Relaxed structures from a DFT study of ZnCl2 adsorbed on bare amorphous InGaZnO4

They can include metastable forms and reference structures, such as a clean host or a free molecule. Learned potentials proposed many of the starting structures, and made any amorphous part.

A slab (Cl2Ga12H6In12O51Zn13), relaxed in r2SCAN+rVV10 with the first 49 atoms held:
96
Lattice="10.829 0 0 0.3179 10.7511 0 0 0 32" pbc="T T F"
H 6.159 1.301 5.038
H 9.985 6.903 5
O 6.706 1.677 5.732
H 1.831 8.44 5.737
O 10.09 6.826 5.95
H 6.772 5.285 6.134
O 8.868 9.608 6.05
O 2.513 8.651 6.381
H 3.297 10.146 6.561
Zn 3.717 7.121 6.902
Zn 6.086 3.032 7.03
O 6.423 4.947 6.963
O 2.601 5.678 7.016
In 7.698 0.346 7.124
Zn 0.766 6.134 7.088
Ga 9.493 8.29 7.071
O 3.888 10.652 7.162
O 5.386 7.717 7.442
O 4.489 2.702 8.114
O 0.259 7.92 8.051
O 1.716 3.176 8.243
Zn 1.709 9.127 8.236
Ga 4.83 9.322 8.173
O 7.258 2.042 8.269
In 2.622 1.39 8.402
H 9.552 5.044 8.396
O 10.501 5.272 8.447
O 8.415 7.617 8.45
O 6.345 10.305 8.376
In 3.377 4.463 8.578
In 6.727 6.307 8.645
O 9.246 10.389 8.787
O 0.994 0.127 8.881
O 3.435 8.629 9.243
In 5.629 1.426 9.6
O 8.09 4.944 9.619
O 4.987 5.459 9.582
Ga 10.218 0.599 9.681
O 9.913 2.411 9.734
Zn 8.079 2.971 9.749
In 10.23 7.105 9.838
In 7.68 9.351 9.783
In 0.573 3.853 9.89
O 3.678 0.929 10.12
O 2.184 5.177 10.183
Zn 4.381 7.154 10.381
O 6.287 7.765 10.385
O 6.467 2.804 10.964
Zn 2.419 8.977 10.968
O 6.517 0.051 11.011
O 0.602 8.43 10.955
Zn 5.728 4.561 11.232
O 10.439 5.519 11.197
O 8.825 8.285 11.187
Ga 8.709 4.986 11.424
O 9.949 0.285 11.514
O 1.482 2.483 11.464
Ga 2.904 1.282 11.767
O 3.211 7.323 11.902
Ga 7.113 7.497 12.124
Ga 10.212 9.247 12.073
In 2.362 5.394 12.221
O 7.165 5.642 12.158
O 9.042 3.397 12.314
O 2.741 10.33 12.286
O 4.273 4.601 12.493
In 10.618 1.98 12.628
In 6.301 1.101 12.713
O 4.269 1.72 12.949
O 5.735 8.306 13.251
Zn 3.854 8.369 13.426
O 8.319 7.799 13.574
Ga 4.725 3.385 13.778
O 1.307 4.703 13.848
O 10.639 9.575 13.843
O 6.515 2.856 13.894
Ga 8.232 3.367 14.005
Zn 1.887 10.447 14.071
O 1.123 1.523 14.215
O 7.353 10.552 14.224
O 9.284 1.883 14.421
Ga 6.959 8.795 14.562
O 2.473 8.732 14.663
Zn 9.204 10.695 14.675
O 8.847 4.912 14.79
Zn 0.752 8.09 14.847
Ga 10.748 4.985 15.033
Ga 8.585 6.767 15.108
In 2.176 3.017 15.364
O 4.012 3.7 15.367
O 10.451 6.769 15.457
Zn 10.618 1.75 16.02
O 7.36 7.758 16.003
O 0.331 3.625 16.16
Cl 9.84 10.686 16.872
Cl 1.989 1.147 17.039
